Relaxed structures: R-3m RbSmO2(0001) on Fm-3m ZrO2(111)

2 cells of RbSmO2(0001) on 2 of ZrO2(111), with [11-20] along [10-1]; the film is strained by +0.6% and +0.6% in the plane and −0.2% along its normal. The learned potential PET-MAD placed the film on the substrate, for up to three pairs of terminations. DFT then relaxed up to 6 Å on each side of the interface, with the rest of the substrate held and the rest of the film rigid, and the same atoms of each slab alone.

The strained slab of R-3m RbSmO2(0001) alone (12 O, 6 Rb and 6 Sm atoms), relaxed in r2SCAN+rVV10:
24
Lattice="3.5926 0 0 0 6.2226 0 0 0 32" pbc="T T F"
Rb 1.784 5.189 6.572
O 3.581 4.1 8.294
O 1.784 0.811 8.442
Sm 1.784 2.938 9.428
Sm 3.58 6.079 9.608
O 3.58 1.977 10.649
O 1.784 4.984 10.723
Rb 1.785 0.884 12.756
Rb 3.582 3.995 12.756
O 1.785 2.958 14.828
O 3.581 6.069 14.828
Sm 3.581 1.921 16.001
Sm 1.785 5.032 16.001
O 1.786 0.884 17.174
O 3.582 3.995 17.174
Rb 1.785 2.958 19.246
Rb 3.582 6.069 19.246
O 3.579 1.875 21.328
O 1.782 5.058 21.276
Sm 3.579 3.974 22.36
Sm 1.78 0.901 22.494
O 1.785 3.009 23.441
O 3.581 5.983 23.562
Rb 1.785 4.887 25.366
